Relaxed point defects in Zn2SnGeN4 (Pmn21)

Each is one defect in a periodic cell, named by the atoms that it adds and removes. Nearby atoms may have rearranged, and its site needn't be the most stable one. Unless it was free, the lattice is the bulk crystal's, which may come from another functional.

Se in place of one Ge atom (Ge7N32SeSn8Zn16, charge +1, atomic moments summing to 0.7 μB), relaxed in HSE06:
64
Lattice="6.487 5.7021 -5.3347 6.487 -5.7021 -5.3347 -6.487 5.7021 -5.3347" pbc="T T T"
N 6.489 3.831 -14.128
N 4.77 6.686 -13.949
Zn 4.861 4.746 -13.336
Ge 3.241 7.57 -13.316
N 3.247 1.857 -11.461
N 9.729 1.857 -11.461
N 3.251 7.57 -11.456
N 6.489 2.056 -11.272
N 1.648 4.728 -11.294
N 4.987 4.727 -11.289
Zn 4.884 0.935 -10.671
Zn 8.093 0.934 -10.671
Ge 6.489 3.828 -10.657
Zn 4.87 6.645 -10.661
Zn 1.63 6.676 -10.658
Ge 0.001 9.529 -10.655
Zn 1.651 0.94 -10.648
Zn 11.324 0.939 -10.648
Sn 3.323 3.728 -10.649
N 0 3.799 -8.875
N 6.489 -1.847 -8.792
N 6.488 3.828 -8.791
N 3.236 -2.065 -8.62
N 9.741 -2.065 -8.621
N 1.719 0.984 -8.615
N 4.77 0.984 -8.618
N 8.207 0.984 -8.619
N 3.249 3.638 -8.598
N -1.713 6.682 -8.617
N 1.715 6.681 -8.617
N 4.779 6.692 -8.6
Zn 1.629 -0.956 -8.001
Zn 4.832 -0.945 -8.035
Zn 8.146 -0.945 -8.035
Sn 0.001 1.902 -7.981
Ge 3.249 1.868 -7.981
Sn 6.489 1.943 -7.998
Zn -1.662 4.764 -8.006
Zn 1.663 4.764 -8.007
Zn 4.872 4.755 -7.992
Ge -3.239 7.577 -7.992
Ge 3.241 7.577 -7.992
Sn 0.001 7.651 -7.994
N 3.24 1.867 -6.121
N 1.504 -0.976 -5.955
N 4.846 -0.978 -5.957
N -1.522 4.711 -5.968
N 1.525 4.71 -5.969
N 6.487 -3.562 -5.904
N 0.001 2.06 -5.935
N 6.488 2.051 -5.938
N -4.966 4.729 -5.946
N 4.968 4.729 -5.946
Se 6.488 -1.82 -5.354
Sn 3.167 -1.975 -5.313
Zn 1.619 0.943 -5.326
Zn 4.86 0.973 -5.323
Sn -3.244 3.758 -5.342
Ge 0.001 3.833 -5.332
Sn 3.247 3.757 -5.342
N 3.24 -2.065 -3.263
N 1.71 0.989 -3.265
Zn 1.617 -0.947 -2.657
Sn 0.002 1.966 -2.69

Sb in place of one Sn atom (Ge8N32SbSn7Zn16, charge -1), loosely relaxed in r2SCAN:
64
Lattice="6.487 5.7021 -5.3347 6.487 -5.7021 -5.3347 -6.487 5.7021 -5.3347" pbc="T T T"
N 6.489 3.841 -14.124
N 4.781 6.68 -14.07
Zn 4.864 4.78 -13.367
Ge 3.278 7.576 -13.359
N 3.266 7.55 -11.482
N 3.277 1.87 -11.441
N 9.702 1.87 -11.442
N 6.489 2.053 -11.258
N 1.553 4.743 -11.285
N 4.967 4.735 -11.316
Zn 1.582 0.967 -10.767
Zn 11.397 0.967 -10.767
Zn 4.878 0.933 -10.664
Zn 8.101 0.933 -10.664
Sn 3.254 3.766 -10.659
Ge 6.489 3.841 -10.669
Zn 1.626 6.652 -10.663
Ge 0.001 9.52 -10.66
Zn 4.843 6.63 -10.616
N 0.002 3.8 -8.895
N 6.488 3.841 -8.796
N 6.489 -1.639 -8.653
N 1.709 0.979 -8.735
N 3.233 -2.064 -8.606
N 9.744 -2.063 -8.605
N 4.749 0.999 -8.635
N 8.23 1 -8.635
N 3.231 3.66 -8.593
N 4.687 6.621 -8.561
N -1.69 6.666 -8.621
N 1.694 6.665 -8.621
Zn 1.627 -0.922 -8.032
Zn 4.802 -0.905 -7.964
Zn 8.174 -0.904 -7.964
Ge 3.214 1.873 -8.024
Sn 6.489 1.933 -8.008
Zn -1.583 4.731 -8.016
Zn 1.587 4.731 -8.016
Zn 4.854 4.739 -7.982
Ge -3.215 7.556 -7.973
Ge 3.219 7.556 -7.974
Sn 0.002 7.65 -7.99
Sb 0.001 1.956 -7.944
N 6.49 -3.645 -6.1
N 3.226 1.847 -6.147
N 1.524 -0.968 -5.981
N 4.939 -0.959 -5.95
N -4.96 4.701 -5.956
N -1.501 4.71 -5.964
N 1.505 4.71 -5.964
N 4.963 4.701 -5.955
N 6.49 2.035 -5.936
Ge 6.489 -1.899 -5.425
Sn 3.237 -1.936 -5.325
Zn 1.648 0.928 -5.281
Zn 4.866 0.95 -5.327
Sn -3.228 3.747 -5.34
Sn 3.231 3.747 -5.339
Ge 0.002 3.866 -5.179
N 0.002 2.014 -5.1
N 3.26 -2.042 -3.259
N 1.805 0.918 -3.226
Sn 0.002 1.985 -2.908
Zn 1.636 -0.963 -2.648

Sb in place of one Sn atom (Ge8N32SbSn7Zn16, atomic moments summing to 0.7 μB), loosely relaxed in r2SCAN:
64
Lattice="6.487 5.7021 -5.3347 6.487 -5.7021 -5.3347 -6.487 5.7021 -5.3347" pbc="T T T"
N 6.489 3.847 -14.128
N 4.699 6.662 -13.996
Zn 4.855 4.747 -13.34
N 3.253 1.865 -11.468
N 9.724 1.865 -11.468
N 3.239 7.568 -11.458
N 6.489 2.06 -11.274
N 1.52 4.725 -11.284
N 4.964 4.736 -11.305
Zn 1.627 0.947 -10.7
Zn 11.351 0.947 -10.7
Zn 4.878 0.957 -10.667
Zn 8.1 0.958 -10.668
Ge 0.002 3.817 -10.663
Sn 3.249 3.763 -10.672
Ge 6.489 3.841 -10.669
Zn 1.61 6.651 -10.667
Zn 4.864 6.651 -10.678
Ge 0.002 9.539 -10.666
N 6.489 -1.845 -8.787
N 0.002 3.787 -8.768
N 6.49 3.85 -8.8
N 1.792 0.961 -8.661
N 3.247 -2.051 -8.602
N 9.731 -2.051 -8.603
N 4.786 0.968 -8.631
N 8.193 0.969 -8.631
N 3.25 3.658 -8.604
N -1.715 6.662 -8.629
N 1.719 6.663 -8.63
N 4.768 6.679 -8.642
Zn 1.635 -0.954 -8.006
Zn 4.856 -0.945 -7.993
Zn 8.122 -0.944 -7.993
Sb 0 1.862 -8.012
Ge 3.284 1.88 -7.994
Sn 6.489 1.949 -7.998
Ge 9.696 1.88 -7.993
Zn -1.632 4.744 -7.994
Zn 1.635 4.745 -7.995
Zn 4.866 4.76 -8.012
Ge -3.237 7.57 -8.002
Sn 0.001 7.643 -8.006
Ge 3.241 7.57 -8.002
N 3.253 1.867 -6.124
N 1.527 -0.966 -5.97
N -4.963 4.729 -5.973
N -1.523 4.739 -5.962
N 1.528 4.74 -5.962
N 4.967 4.73 -5.974
N 6.489 -3.659 -5.946
N 4.97 -0.978 -5.95
N 0.003 2.075 -5.942
N 6.489 2.055 -5.927
Sn 3.242 -1.94 -5.337
Zn 1.629 0.949 -5.343
Zn 4.881 0.948 -5.332
Sn -3.244 3.77 -5.334
Sn 3.248 3.77 -5.334
Ge 0.003 3.861 -5.321
N 3.241 -2.044 -3.269
N 1.724 0.977 -3.307
Zn 1.627 -0.943 -2.676
Sn 0.002 1.946 -2.682

Sb in place of one Sn atom (Ge20N80SbSn19Zn40, charge +1), relaxed in r2SCAN:
160
Lattice="-12.9741 0 0 -6.487 -5.7021 10.6695 -6.487 11.4042 5.3347" pbc="T T T"
N -12.974 3.802 1.888
N -6.487 3.839 1.876
N -14.646 0.998 2.049
N -11.304 0.999 2.049
N -8.228 0.975 2.036
N -4.747 0.975 2.036
N -9.741 3.661 2.063
N -3.235 3.662 2.063
Zn -14.598 -0.971 2.669
Zn -11.36 -0.969 2.67
Zn -8.12 -0.947 2.668
Zn -4.861 -0.945 2.67
Ge -9.725 1.894 2.683
Sn -6.487 1.938 2.663
Ge -3.249 1.895 2.683
Sb -12.976 1.955 2.66
Zn -14.622 4.774 2.672
Zn -11.328 4.773 2.674
Zn -8.111 4.759 2.664
Zn -4.864 4.76 2.666
N -16.21 1.867 4.546
N -9.743 1.866 4.547
N -16.217 7.558 4.544
N -9.73 7.558 4.544
N -14.5 -0.973 4.7
N -11.453 -0.971 4.7
N -8.015 -0.966 4.706
N -4.963 -0.966 4.707
N -6.49 2.046 4.73
N -12.977 2.055 4.672
N -14.5 4.736 4.699
N -11.45 4.735 4.701
N -8.014 4.729 4.702
N -4.962 4.729 4.703
N -6.487 7.748 4.734
N -12.973 7.755 4.737
Sn -16.222 -1.941 5.339
Ge -12.976 -1.874 5.34
Sn -9.729 -1.94 5.339
Ge -6.489 -1.861 5.34
Zn -14.61 0.929 5.338
Zn -11.345 0.931 5.339
Zn -8.106 0.95 5.337
Zn -4.874 0.951 5.336
Sn -16.22 3.77 5.345
Sn -9.729 3.77 5.345
Ge -6.488 3.832 5.336
Ge -12.975 3.86 5.332
Zn -17.847 6.65 5.334
Zn -14.588 6.662 5.339
Zn -11.359 6.661 5.339
Zn -8.101 6.65 5.334
Sn -16.213 9.46 5.332
Ge -12.973 9.539 5.343
Sn -9.733 9.459 5.332
Ge -6.486 9.528 5.338
N -12.973 -1.86 7.21
N -6.487 -1.857 7.215
N -12.976 3.833 7.194
N -6.489 3.844 7.207
N -19.464 9.542 7.21
N -12.976 9.554 7.216
N -16.218 -2.045 7.41
N -9.728 -2.045 7.41
N -17.739 0.975 7.372
N -14.688 0.976 7.363
N -11.259 0.977 7.363
N -8.207 0.974 7.373
N -16.217 3.658 7.407
N -9.734 3.658 7.407
N -17.741 6.676 7.371
N -14.694 6.682 7.374
N -11.256 6.681 7.374
N -8.209 6.675 7.372
N -16.225 9.366 7.403
N -9.731 9.365 7.402
Ge -16.216 -3.832 8.009
Sn -12.972 -3.763 8.001
Ge -9.728 -3.832 8.008
Sn -6.485 -3.765 7.983
Zn -17.835 -0.943 8.001
Zn -14.597 -0.946 7.999
Zn -11.348 -0.946 7.997
Zn -8.112 -0.943 8.004
Ge -16.216 1.872 8.006
Sn -12.974 1.941 8.01
Ge -9.73 1.872 8.006
Sn -6.486 1.944 8.002
Zn -17.838 4.758 8.003
Zn -14.6 4.76 8
Zn -11.352 4.76 8
Zn -8.114 4.757 8.004
Sn -19.462 7.637 8.004
Ge -16.22 7.577 8.009
Ge -9.73 7.576 8.009
Sn -12.974 7.651 8.007
N -16.22 -3.844 9.886
N -9.724 -3.844 9.885
N -16.214 1.858 9.876
N -9.732 1.858 9.876
N -16.221 7.566 9.881
N -9.731 7.565 9.881
N -14.496 -0.97 10.038
N -11.45 -0.969 10.037
N -20.986 4.732 10.04
N -17.937 4.732 10.04
N -14.497 4.73 10.036
N -11.452 4.73 10.036
N -19.46 -3.661 10.063
N -12.972 -3.655 10.073
N -17.941 -0.971 10.052
N -8.005 -0.971 10.053
N -12.973 2.049 10.074
N -19.46 2.051 10.069
N -19.463 7.749 10.072
N -12.976 7.756 10.078
Zn -17.848 -4.764 10.634
Zn -8.097 -4.764 10.635
Ge -19.459 -1.882 10.648
Zn -14.586 -4.757 10.663
Zn -11.356 -4.757 10.663
Sn -16.213 -1.939 10.661
Ge -12.972 -1.87 10.672
Sn -9.733 -1.939 10.661
Zn -14.59 0.95 10.67
Zn -17.844 0.957 10.667
Zn -11.356 0.951 10.671
Zn -8.101 0.957 10.666
Ge -19.461 3.836 10.674
Sn -16.217 3.762 10.667
Ge -12.974 3.835 10.677
Sn -9.73 3.762 10.667
Zn -21.081 6.649 10.671
Zn -17.846 6.65 10.671
Zn -14.594 6.65 10.665
Zn -11.358 6.65 10.666
N -19.459 3.848 12.547
N -12.972 3.843 12.549
N -21.173 0.971 12.705
N -17.746 0.971 12.705
N -14.693 0.97 12.706
N -11.252 0.971 12.707
N -22.7 3.651 12.738
N -16.217 3.651 12.737
N -21.181 6.676 12.71
N -17.738 6.676 12.71
N -14.694 6.671 12.707
N -11.251 6.671 12.708
Ge -22.703 1.868 13.341
Ge -16.215 1.868 13.341
Sn -12.973 1.94 13.334
Sn -19.459 1.95 13.337
Zn -21.087 4.756 13.336
Zn -17.829 4.755 13.334
Zn -14.601 4.751 13.334
Zn -11.341 4.75 13.333
N -24.423 4.727 15.378
N -20.985 4.73 15.375
N -17.936 4.73 15.374
N -14.498 4.727 15.379

Sb in place of one Sn atom (Ge8N32SbSn7Zn16, charge +1), relaxed in HSE06:
64
Lattice="6.487 5.7021 -5.3347 6.487 -5.7021 -5.3347 -6.487 5.7021 -5.3347" pbc="T T T"
N 6.489 3.831 -14.138
N 4.83 6.719 -13.94
Zn 4.873 4.738 -13.335
Ge 3.24 7.595 -13.321
N 3.24 1.864 -11.468
N 9.739 1.864 -11.467
N 3.253 7.572 -11.465
N 6.489 2.055 -11.276
N 1.523 4.713 -11.28
N 4.964 4.715 -11.293
Zn 1.613 0.941 -10.699
Zn 11.365 0.941 -10.699
Zn 4.87 0.951 -10.676
Zn 8.107 0.95 -10.676
Sn 3.247 3.751 -10.675
Ge 6.489 3.824 -10.663
Zn 4.859 6.634 -10.672
Zn 1.614 6.651 -10.676
Ge 0.002 9.525 -10.669
N 6.489 -1.875 -8.814
N 0.002 3.789 -8.781
N 6.489 3.831 -8.799
N 3.241 -2.052 -8.605
N 9.738 -2.051 -8.605
N 1.661 1.015 -8.607
N 4.754 0.983 -8.623
N 8.225 0.982 -8.624
N 3.239 3.646 -8.615
N -1.714 6.686 -8.625
N 1.718 6.686 -8.626
N 4.774 6.692 -8.633
Zn 1.618 -0.965 -8
Zn 4.86 -0.949 -8.005
Zn 8.118 -0.949 -8.004
Ge 3.25 1.892 -7.986
Sn 6.489 1.942 -8.009
Sb 0.004 1.963 -8.007
Zn -1.649 4.771 -7.999
Zn 1.653 4.771 -7.999
Zn 4.864 4.756 -8.008
Ge -3.241 7.576 -8
Sn 0.003 7.649 -8.001
Ge 3.245 7.576 -7.999
N 3.238 1.87 -6.13
N 1.527 -0.987 -5.959
N 0.002 2.068 -6.013
N 6.489 2.055 -5.952
N -4.958 4.715 -5.954
N -1.528 4.716 -5.959
N 1.533 4.716 -5.959
N 4.961 4.716 -5.954
N 6.489 -3.65 -5.947
N 4.968 -0.989 -5.946
Sn 3.244 -1.951 -5.341
Ge 6.489 -1.885 -5.349
Zn 1.632 0.932 -5.338
Zn 4.878 0.949 -5.341
Sn -3.244 3.757 -5.327
Sn 3.248 3.757 -5.328
Ge 0.002 3.856 -5.338
N 3.253 -2.055 -3.281
N 1.717 0.989 -3.299
Zn 1.627 -0.946 -2.673
Sn 0.002 1.944 -2.672

Sb in place of one Sn atom (Ge8N32SbSn7Zn16, atomic moments summing to 0.7 μB), loosely relaxed in HSE06:
64
Lattice="6.487 5.7021 -5.3347 6.487 -5.7021 -5.3347 -6.487 5.7021 -5.3347" pbc="T T T"
N 6.489 3.84 -14.128
N 4.685 6.68 -13.992
Zn 4.856 4.758 -13.34
N 3.253 1.874 -11.481
N 9.726 1.874 -11.48
N 3.237 7.58 -11.469
N 6.489 2.07 -11.284
N 1.524 4.706 -11.271
N 4.959 4.723 -11.291
Zn 1.629 0.947 -10.7
Zn 11.35 0.947 -10.699
Zn 4.877 0.957 -10.671
Zn 8.101 0.957 -10.672
Ge 0.002 3.805 -10.655
Sn 3.249 3.751 -10.665
Ge 6.489 3.838 -10.665
Zn 1.611 6.648 -10.672
Zn 4.865 6.655 -10.683
Ge 0.002 9.537 -10.659
N 6.489 -1.85 -8.795
N 0.002 3.748 -8.765
N 6.489 3.847 -8.801
N 1.807 0.975 -8.659
N 3.246 -2.059 -8.607
N 9.733 -2.059 -8.606
N 4.799 0.986 -8.623
N 8.178 0.985 -8.623
N 3.256 3.655 -8.608
N -1.706 6.674 -8.623
N 1.71 6.673 -8.623
N 4.774 6.696 -8.634
Zn 1.636 -0.945 -8.005
Zn 4.858 -0.94 -7.995
Zn 8.12 -0.941 -7.995
Sb 0.004 1.837 -8.017
Ge 3.29 1.883 -8
Ge 9.687 1.883 -8
Sn 6.489 1.96 -7.999
Zn -1.627 4.74 -7.998
Zn 1.631 4.739 -7.998
Zn 4.867 4.768 -8.008
Ge 3.239 7.571 -8.008
Sn 0.003 7.651 -8.005
N 3.254 1.878 -6.134
N 6.489 -3.654 -5.959
N 1.532 -0.979 -5.956
N 0.002 2.09 -5.962
N -4.958 4.715 -5.96
N -1.53 4.725 -5.953
N 1.533 4.725 -5.953
N 4.962 4.715 -5.96
N 4.967 -0.996 -5.937
N 6.489 2.067 -5.938
Sn 3.241 -1.951 -5.331
Zn 4.88 0.946 -5.337
Zn 1.626 0.953 -5.349
Sn -3.244 3.762 -5.326
Sn 3.247 3.762 -5.327
Ge 0.002 3.858 -5.323
N 3.235 -2.047 -3.273
N 1.717 0.994 -3.3
Zn 1.624 -0.934 -2.674
Ge 3.251 1.868 -2.674
Sn 0.002 1.958 -2.685

Sb in place of one Sn atom (Ge8N32SbSn7Zn16, charge -1), loosely relaxed in HSE06:
64
Lattice="6.487 5.7021 -5.3347 6.487 -5.7021 -5.3347 -6.487 5.7021 -5.3347" pbc="T T T"
N 6.489 3.834 -14.129
N 4.802 6.701 -14.061
Zn 4.866 4.783 -13.366
Ge 3.283 7.578 -13.36
N 3.272 7.557 -11.489
N 3.277 1.88 -11.448
N 9.701 1.88 -11.448
N 6.489 2.06 -11.267
N 1.557 4.73 -11.278
N 4.963 4.721 -11.303
Zn 1.582 0.965 -10.775
Zn 11.396 0.964 -10.775
Zn 4.875 0.932 -10.667
Zn 8.103 0.932 -10.667
Sn 3.254 3.759 -10.66
Ge 6.489 3.837 -10.666
Zn 1.627 6.651 -10.669
Ge 0.002 9.517 -10.66
Zn 4.85 6.63 -10.612
N 0.002 3.781 -8.906
N 6.489 3.832 -8.799
N 6.489 -1.645 -8.659
N 1.689 0.999 -8.726
N 3.232 -2.07 -8.615
N 9.747 -2.07 -8.615
N 4.749 1.014 -8.626
N 8.229 1.013 -8.627
N 3.227 3.651 -8.604
N -1.684 6.68 -8.615
N 1.688 6.68 -8.615
N 4.689 6.631 -8.544
Zn 1.625 -0.919 -8.031
Zn 4.806 -0.904 -7.968
Zn 8.172 -0.903 -7.967
Ge 3.208 1.877 -8.025
Sn 6.489 1.939 -8.009
Zn -1.583 4.734 -8.021
Zn 1.587 4.734 -8.02
Zn 4.85 4.739 -7.983
Ge -3.213 7.56 -7.974
Ge 3.218 7.56 -7.974
Sn 0.002 7.659 -7.989
Sb 0.002 1.973 -7.944
N 3.22 1.855 -6.155
N 6.489 -3.637 -6.108
N 1.528 -0.982 -5.968
N -1.506 4.696 -5.956
N 1.509 4.696 -5.956
N 4.934 -0.972 -5.944
N 6.489 2.044 -5.948
N -4.954 4.686 -5.945
N 4.958 4.686 -5.945
Ge 6.489 -1.902 -5.433
Sn 3.237 -1.943 -5.325
Zn 1.642 0.927 -5.277
Zn 4.865 0.949 -5.334
Sn -3.227 3.739 -5.339
Sn 3.23 3.739 -5.339
Ge 0.002 3.859 -5.18
N 0.002 2.018 -5.079
N 3.264 -2.052 -3.27
N 1.803 0.929 -3.209
Sn 0.002 1.989 -2.909
Zn 1.641 -0.964 -2.648

F in place of one N atom (FGe8N31Sn8Zn16), loosely relaxed in r2SCAN:
64
Lattice="6.487 5.7021 -5.3347 6.487 -5.7021 -5.3347 -6.487 5.7021 -5.3347" pbc="T T T"
N 6.487 3.85 -14.125
N 4.827 6.731 -13.943
Zn 4.873 4.799 -13.359
Ge 3.264 7.572 -13.348
N 3.256 7.584 -11.47
N 3.235 1.827 -11.447
N 9.739 1.827 -11.447
N 1.535 4.739 -11.366
N 6.487 2.046 -11.269
N 4.935 4.661 -11.324
Zn 1.556 0.966 -10.666
Zn 4.874 0.961 -10.664
Zn 8.1 0.962 -10.664
Zn 11.417 0.966 -10.666
Sn 3.208 3.718 -10.687
Ge 6.487 3.828 -10.668
Zn 1.6 6.647 -10.696
Ge 0 9.53 -10.656
Zn 4.567 6.441 -10.566
N 0 3.912 -8.899
N 6.487 3.856 -8.797
N -1.711 6.703 -8.656
N 1.712 6.703 -8.656
N 3.237 -2.041 -8.603
N 9.737 -2.041 -8.603
N 1.661 1.029 -8.608
N 4.762 0.975 -8.634
N 8.212 0.976 -8.634
N 3.247 3.65 -8.616
N 4.7 6.642 -8.588
Zn 4.887 -0.968 -8.073
Zn 8.088 -0.968 -8.072
Zn -1.634 4.778 -8.07
Zn 1.634 4.778 -8.07
Zn 1.614 -0.903 -8.024
Ge 3.223 1.869 -8.013
Sn 6.488 1.948 -8.016
Zn 4.851 4.736 -7.979
Ge -3.222 7.581 -7.978
Ge 3.222 7.581 -7.978
Sn 0 7.656 -8.005
Sn 0 2.12 -7.832
N 6.487 -3.635 -6.052
N 3.231 1.882 -6.135
N 1.552 -1.042 -5.989
N 4.952 -0.964 -6.032
N -1.562 4.778 -6.024
N 1.562 4.779 -6.024
N 6.487 2.051 -5.95
N -4.97 4.731 -5.948
N 4.97 4.732 -5.948
Ge 0 3.849 -5.542
Sn 3.279 -1.984 -5.352
Ge 6.487 -1.867 -5.41
Zn 4.887 0.945 -5.361
Sn -3.242 3.782 -5.334
Sn 3.242 3.782 -5.334
Zn 1.921 0.739 -5.232
F 0 1.322 -5.183
N 0 3.799 -3.637
N 3.24 -2.052 -3.281
N 1.787 0.94 -3.253
Sn 0 1.903 -2.808
Zn 1.636 -0.966 -2.644

F in place of one N atom (FGe8N31Sn8Zn16, charge -2), loosely relaxed in r2SCAN:
64
Lattice="6.487 5.7021 -5.3347 6.487 -5.7021 -5.3347 -6.487 5.7021 -5.3347" pbc="T T T"
N 6.489 3.792 -14.112
N 4.791 6.642 -13.967
Zn 4.89 4.758 -13.329
Ge 3.282 7.53 -13.334
N 3.237 7.528 -11.464
N 3.23 1.84 -11.441
N 9.747 1.84 -11.441
N 6.489 2.007 -11.27
N 1.494 4.687 -11.28
N 4.967 4.681 -11.293
Zn 1.584 0.909 -10.672
Zn 11.392 0.91 -10.671
Sn 3.222 3.75 -10.675
Ge 6.488 3.792 -10.663
Zn 1.621 6.592 -10.655
Zn 4.872 6.61 -10.696
Zn 4.861 0.939 -10.645
Zn 8.115 0.939 -10.645
Ge 0 3.651 -10.598
Ge 0.001 9.494 -10.643
N 6.489 -1.857 -8.81
N 6.489 3.816 -8.784
N 4.723 6.623 -8.658
N 3.27 -2.022 -8.565
N 9.708 -2.019 -8.565
N 1.703 0.936 -8.634
N 4.767 0.973 -8.619
N 8.213 0.973 -8.618
N 3.242 3.622 -8.604
N -1.798 6.75 -8.631
N 1.8 6.746 -8.63
F -0.001 5.052 -8.499
Sn 0.005 2.17 -8.069
Zn 1.601 -0.947 -7.993
Zn 4.894 -0.947 -7.978
Zn 8.082 -0.946 -7.978
Ge 3.21 1.827 -8.001
Sn 6.489 1.916 -7.975
Zn 4.869 4.733 -7.991
Sn 0.001 7.564 -8.014
Ge 3.29 7.602 -7.974
Zn -1.876 4.871 -7.894
Zn 1.874 4.863 -7.895
N 6.489 -3.774 -6.093
N 3.252 1.826 -6.13
N 1.522 -1.021 -5.957
N -4.96 4.673 -5.957
N 4.962 4.674 -5.957
N 4.995 -1.014 -5.947
N 0.001 1.992 -5.851
N 6.489 2.01 -5.907
N -1.547 4.717 -5.926
N 1.549 4.717 -5.926
Zn 1.618 0.909 -5.361
Sn 3.268 -1.951 -5.341
Zn 4.868 0.891 -5.321
Sn -3.245 3.712 -5.296
Sn 3.248 3.713 -5.297
Ge 0.001 3.793 -5.349
N 3.249 -2.079 -3.269
N 1.768 0.922 -3.323
Sn 0.002 1.882 -2.798
Zn 1.621 -0.968 -2.657
Ge 3.201 1.903 -2.639

F in place of one N atom (FGe8N31Sn8Zn16, charge -1, atomic moments summing to 0.7 μB), loosely relaxed in r2SCAN:
64
Lattice="6.487 5.7021 -5.3347 6.487 -5.7021 -5.3347 -6.487 5.7021 -5.3347" pbc="T T T"
N 6.487 3.852 -14.128
N 4.78 6.699 -13.998
Zn 4.862 4.797 -13.368
N 3.239 1.843 -11.453
N 9.734 1.843 -11.454
N 3.25 7.591 -11.477
N 1.533 4.744 -11.351
N 6.487 2.06 -11.271
N 4.93 4.663 -11.33
Zn 1.565 0.964 -10.689
Zn 4.874 0.975 -10.659
Zn 8.1 0.975 -10.66
Zn 11.408 0.964 -10.689
Sn 3.206 3.724 -10.68
Ge 6.487 3.842 -10.673
Zn 1.601 6.654 -10.692
Ge 0 9.533 -10.661
Zn 4.565 6.452 -10.578
N 6.487 -1.872 -8.915
N 0 3.875 -8.887
N 6.487 3.86 -8.803
N 1.707 0.997 -8.662
N -1.707 6.697 -8.655
N 1.707 6.697 -8.655
N 3.241 -2.043 -8.611
N 9.733 -2.044 -8.61
N 4.768 0.983 -8.632
N 8.206 0.983 -8.632
N 3.243 3.654 -8.613
N 4.692 6.645 -8.587
Zn 4.883 -0.958 -8.055
Zn 8.091 -0.958 -8.055
Zn -1.613 4.765 -8.051
Zn 1.613 4.765 -8.051
Zn 1.625 -0.904 -8.033
Ge 3.222 1.865 -8.025
Sn 6.487 1.949 -8.013
Ge 9.752 1.865 -8.025
Zn 4.848 4.738 -7.987
Ge -3.216 7.584 -7.981
Ge 3.216 7.584 -7.981
Sn 0 7.656 -8.005
Sn -0.001 2.036 -7.834
N 6.487 -3.638 -6.056
N 3.237 1.89 -6.143
N 1.557 -1.04 -5.995
N 4.954 -0.958 -6.017
N -4.971 4.724 -5.962
N 4.972 4.724 -5.962
N -1.556 4.809 -6.009
N 1.557 4.81 -6.01
N 6.487 2.053 -5.943
Ge 0.001 3.827 -5.51
Ge 6.487 -1.872 -5.398
Zn 4.886 0.952 -5.357
Sn 3.281 -1.978 -5.345
Sn -3.226 3.798 -5.342
Sn 3.227 3.799 -5.342
Zn 1.923 0.75 -5.243
F 0 1.236 -5.109
N 3.245 -2.048 -3.278
N 1.796 0.942 -3.253
Sn 0 1.914 -2.817
Zn 1.639 -0.964 -2.652

F in place of one N atom (FGe8N31Sn8Zn16, charge +1, atomic moments summing to 0.7 μB), loosely relaxed in r2SCAN:
64
Lattice="6.487 5.7021 -5.3347 6.487 -5.7021 -5.3347 -6.487 5.7021 -5.3347" pbc="T T T"
N 6.487 3.826 -14.144
N 4.727 6.632 -14.042
Zn 4.862 4.742 -13.367
N 3.241 1.837 -11.481
N 9.733 1.837 -11.481
N 3.273 7.558 -11.484
N 6.487 2.027 -11.284
N 1.538 4.727 -11.295
N 4.959 4.691 -11.324
Zn 1.606 0.924 -10.725
Zn 11.368 0.924 -10.725
Zn 4.855 0.967 -10.679
Zn 8.119 0.967 -10.68
Sn 3.23 3.72 -10.674
Ge 6.487 3.805 -10.677
Zn 1.608 6.646 -10.683
Zn 4.667 6.495 -10.612
N 0 3.826 -8.83
N 6.487 3.834 -8.812
N 6.487 -1.791 -8.705
N 1.761 0.93 -8.707
N 3.249 -2.064 -8.612
N 9.725 -2.064 -8.612
N 4.768 0.971 -8.645
N 8.206 0.971 -8.646
N 3.24 3.644 -8.605
N -1.722 6.659 -8.645
N 1.722 6.659 -8.645
N 4.767 6.665 -8.636
Sn 0 1.88 -8.074
Zn 1.625 -0.96 -8.032
Zn 4.811 -0.925 -7.971
Zn 8.164 -0.925 -7.971
Ge 3.234 1.856 -8.028
Sn 6.487 1.933 -8.014
Ge 9.74 1.856 -8.028
Zn -1.61 4.733 -8.036
Zn 1.61 4.733 -8.036
Zn 4.862 4.733 -8.015
Sn 0 7.629 -8.021
Ge 3.236 7.562 -8.009
N 3.214 1.856 -6.15
N 6.487 -3.655 -5.973
N 1.527 -1.011 -5.99
N 4.949 -0.975 -5.96
N -4.964 4.702 -5.988
N -1.525 4.714 -5.977
N 1.525 4.714 -5.977
N 4.964 4.702 -5.988
N 6.487 2.032 -5.947
Ge 6.487 -1.873 -5.359
F 0.001 2.143 -5.445
Sn 3.257 -1.982 -5.339
Zn 1.82 0.792 -5.277
Zn 4.879 0.943 -5.348
Sn -3.255 3.747 -5.337
Sn 3.255 3.747 -5.337
Ge 6.487 3.813 -5.343
Ge 0 4.087 -5.184
N 3.247 -2.058 -3.27
N 1.72 0.963 -3.301
Zn 1.625 -0.969 -2.68
Ge 3.251 1.86 -2.674
Sn 0 1.951 -2.7
